Relaxed surfaces of SnO2 (Pa-3)

Miller indices refer to the conventional cell with roughly a = 5.1 Å. A slab's termination, or an adsorbate's site, needn't be the most stable one. Unless it was free, the lattice is the bulk crystal's, which may come from another functional.

A (111) slab (32 O and 16 Sn atoms), relaxed in r2SCAN+rVV10:
48
Lattice="7.1968 0 0 3.5984 6.2326 0 0 0 25.0926" pbc="T T F"
O 4.752 0.658 7.061
O 1.793 1.788 7.061
O 4.251 3.786 7.061
O 7.197 4.155 7.784
Sn 3.598 2.078 7.902
O 0 0 8.059
Sn 7.397 2.083 8.2
Sn 5.302 5.018 8.2
Sn 8.891 5.364 8.2
O 2.958 0.243 9.07
O 5.507 2.44 9.07
O 2.33 3.55 9.07
O 7.906 1.673 10.138
O 4.693 4.782 10.138
O 8.992 6.01 10.138
O 7.197 4.155 10.914
Sn 0 0 11.14
Sn 3.539 0.005 11.051
O 3.598 2.078 11.082
Sn 5.424 3.062 11.051
Sn 1.833 3.166 11.051
O 1.793 0.278 12.127
O 6.059 1.414 12.127
O 2.943 4.541 12.127
O 8.334 2.741 12.966
O 5.404 3.877 12.966
O 7.853 5.847 12.966
Sn 5.364 0.989 14.042
Sn 1.773 1.093 14.042
O 3.598 2.078 14.011
Sn 3.658 4.15 14.042
Sn 7.197 4.155 13.953
O 0 0 14.179
O 6.488 2.482 14.955
O 9.001 4.378 14.955
O 6.102 5.606 14.955
O 4.867 0.606 16.023
O 1.689 1.715 16.023
O 4.239 3.912 16.023
Sn 6.997 2.072 16.893
Sn 9.101 5.023 16.893
Sn 5.493 5.37 16.893
O 7.197 4.155 17.034
Sn 3.598 2.078 17.191
O 0 0 17.308
O 2.946 0.369 18.031
O 5.404 2.367 18.031
O 2.445 3.497 18.031

A (201) slab (40 O and 20 Sn atoms), relaxed in r2SCAN+rVV10:
60
Lattice="5.0889 0 0 0 11.3792 0 0 0 25.2492" pbc="T T F"
O 1.498 10.167 6.985
O 3.293 1.39 7.17
O 1.368 4.646 7.179
Sn 2.305 2.997 7.738
O 3.62 8.088 7.879
Sn 0.229 9.049 7.946
O 0.955 1.419 8.271
Sn 2.454 11.353 8.339
O 4.129 3.641 8.541
O 1.053 7.237 8.523
Sn 0.243 5.325 8.751
O 4.239 10.486 8.994
O 1.515 3.577 9.573
O 1.575 9.695 9.605
O 3.477 5.902 9.669
Sn 2.692 7.807 9.661
Sn 4.988 2.195 9.785
O 3.203 1.271 10.054
O 0.895 5.692 10.68
O 4.37 8.3 10.808
Sn 5.083 10.242 10.9
O 0.773 0.74 10.976
Sn 2.591 4.563 11.022
O 4.294 3.471 11.302
O 1.842 7.909 11.644
O 3.325 10.589 11.899
Sn 2.538 1.146 12.01
Sn 0.079 6.869 12.114
O 1.744 3.057 12.178
O 3.391 5.793 12.46
O 0.847 10.138 12.79
O 4.288 1.495 13.071
Sn 2.623 9.062 13.136
Sn 5.083 3.406 13.24
O 0.781 5.341 13.351
O 4.386 8.022 13.605
O 1.749 1.081 13.947
Sn 0.047 11.368 14.228
O 3.318 3.812 14.273
Sn 2.538 5.688 14.349
O 1.825 7.631 14.442
O 3.44 10.239 14.569
O 0.659 3.28 15.195
Sn 2.444 2.357 15.465
O 4.12 6.236 15.644
Sn 0.148 8.124 15.589
O 0.932 10.029 15.58
O 4.06 0.975 15.676
O 1.695 5.445 16.255
Sn 2.787 10.606 16.498
O 1.585 0.911 16.709
O 3.598 8.694 16.726
Sn 4.999 4.578 16.91
O 3.5 3.133 16.978
Sn 2.774 6.882 17.303
O 1.075 7.843 17.37
Sn 4.849 1.555 17.511
O 0.749 3.161 18.079
O 3.912 11.285 18.07
O 4.042 5.763 18.265

A (311) slab (56 O and 28 Sn atoms), relaxed in r2SCAN+rVV10:
84
Lattice="7.1968 0 0 3.5984 11.9346 0 0 0 25.5114" pbc="T T F"
O 5.186 11.11 7.115
O 3.194 4.752 7.235
O 4.16 0.664 7.947
O 6.872 8.976 7.86
O 5.538 3.156 8.022
Sn 6.938 10.87 8.212
Sn 4.952 4.997 8.302
Sn 1.719 5.328 8.343
O 6.98 5.787 8.256
O 4.833 7.015 8.288
Sn 3.801 11.046 8.446
O 8.985 7.387 8.687
O 7.079 1.049 8.884
O 9.169 10.519 9.051
Sn 5.133 1.725 9.331
Sn 6.939 7.62 9.305
O 8.237 3.758 9.523
O 4.372 9.487 9.615
Sn 3.552 7.603 9.728
O 5.651 11.729 9.71
O 3.147 5.534 9.814
Sn 1.468 1.822 9.941
O 3.387 2.615 10.074
O 5.39 4.544 10.328
O 7.151 9.545 10.53
O 5.418 7.385 10.749
O 4.663 0.413 11.03
O 6.776 2.327 11.145
O 7.886 6.302 11.073
Sn 8.962 10.361 11.135
Sn 7.199 4.4 11.228
Sn 5.374 10.281 11.234
Sn 3.616 4.314 11.327
O 9.647 8.392 11.275
O 3.587 11.307 11.55
O 1.815 1.349 11.885
O 1.801 4.03 12.274
O 3.59 6.094 12.404
O 4.303 3.023 12.732
O 4.721 9.033 12.695
Sn 3.598 1.085 12.756
Sn 7.197 1.085 12.756
O 6.075 5.072 12.816
Sn 5.398 7.052 12.756
Sn 8.996 7.052 12.756
O 6.492 11.081 12.779
O 7.205 8.011 13.107
O 8.994 10.074 13.237
O 5.382 0.821 13.627
O 7.209 2.798 13.962
O 8.345 5.713 14.237
Sn 7.179 9.79 14.184
Sn 5.421 3.824 14.277
Sn 3.597 9.705 14.283
Sn 1.833 3.744 14.376
O 2.909 7.802 14.439
O 4.02 11.778 14.367
O 2.534 1.757 14.482
O 5.377 6.72 14.763
O 3.644 4.559 14.982
O 5.405 9.56 15.183
O 7.408 11.49 15.438
Sn 5.729 0.348 15.57
O 7.649 8.571 15.698
O 5.144 2.375 15.801
Sn 7.243 6.502 15.783
O 6.423 4.617 15.897
O 9.756 10.346 15.989
Sn 2.064 0.445 16.18
Sn 3.857 6.485 16.206
O 1.627 3.586 16.46
O 7.315 1.121 16.628
O 9.007 6.717 16.825
Sn 6.994 3.059 17.065
O 5.963 7.089 17.223
Sn 9.076 8.777 17.169
Sn 5.843 9.108 17.209
Sn 3.857 3.235 17.299
O 3.815 8.318 17.255
O 5.258 10.949 17.489
O 3.037 1.506 17.565
O 3.923 5.129 17.651
O 7.601 9.353 18.276
O 5.609 2.995 18.396

A (221) slab (56 O and 28 Sn atoms), relaxed in r2SCAN+rVV10 with the first 31 atoms held:
84
Lattice="7.1968 0 0 3.5984 10.7953 0 0 0 26.7654" pbc="T T F"
O 2.95 7.029 11.144
Sn 3.598 2.399 11.415
Sn 7.197 2.399 11.415
O 7.845 8.564 11.686
O 3.598 0.384 11.923
O 6.046 4.031 11.992
O 5.398 6.646 12.229
O 1.799 2.95 12.298
Sn 5.398 10.196 12.263
Sn 8.996 10.196 12.263
O 8.348 5.565 12.535
O 3.598 9.212 12.603
O 6.549 1.032 12.84
Sn 3.598 7.197 13.111
Sn 7.197 7.197 13.111
O 4.247 2.567 13.383
O 3.598 5.182 13.62
O 6.046 8.828 13.688
O 1.799 0.648 13.925
Sn 1.799 4.198 13.96
Sn 5.398 4.198 13.96
O 8.996 7.748 13.994
O 8.348 10.363 14.231
O 7.197 3.215 14.299
O 6.549 5.83 14.536
Sn 3.598 1.199 14.808
Sn 7.197 1.199 14.808
O 4.247 7.364 15.079
O 3.598 9.979 15.316
O 2.447 2.831 15.385
O 8.996 5.446 15.622
O 1.61 3.135 7.107
O 4.726 2.095 7.486
Sn 7.148 3.307 8.143
Sn 3.37 3.451 8.155
O 4.177 9.59 8.155
O 7.117 1.326 8.452
O 5.503 4.331 8.647
O 2.643 5.218 8.645
O 7.147 10.21 8.685
O 8.835 7.886 8.755
Sn 5.177 0.668 8.901
Sn 1.638 0.19 9.065
O 5.072 7.077 9.269
O 2.915 1.918 9.474
Sn 3.446 8.305 9.509
Sn 7.138 8.258 9.718
O 7.916 3.655 9.977
O 7.267 6.261 10.204
O 9.553 10.093 10.25
O 5.383 1.96 10.472
Sn 1.862 5.38 10.523
Sn 5.403 5.451 10.481
O 5.481 9.253 10.475
O 1.061 0.77 10.911
O 3.664 4.352 10.857
O 5.397 1.661 15.645
Sn 5.372 9.011 15.637
Sn 9.01 9 15.651
O 4.854 4.283 15.964
O 7.188 8.068 16.085
O 6.496 10.69 16.211
Sn 3.627 5.882 16.552
Sn 7.279 6.04 16.595
O 7.684 1.552 16.747
O 2.549 7.597 17.027
Sn 5.628 2.857 17.276
Sn 1.919 2.977 17.416
O 7.276 4.109 17.385
O 5.434 6.467 17.394
O 8.91 10.092 17.447
O 3.76 2.065 17.64
O 4.843 9.315 17.642
O 2.885 4.64 17.965
Sn 3.46 0.125 18.165
Sn 7.207 0.221 18.4
O 7.66 6.963 18.658
O 1.789 1.134 18.866
O 6.048 1.775 18.87
Sn 5.673 7.879 18.873
Sn 9.354 8.16 18.934
O 6.991 9.36 19.412
O 3.917 7.237 19.554
O 10.087 9.784 19.791
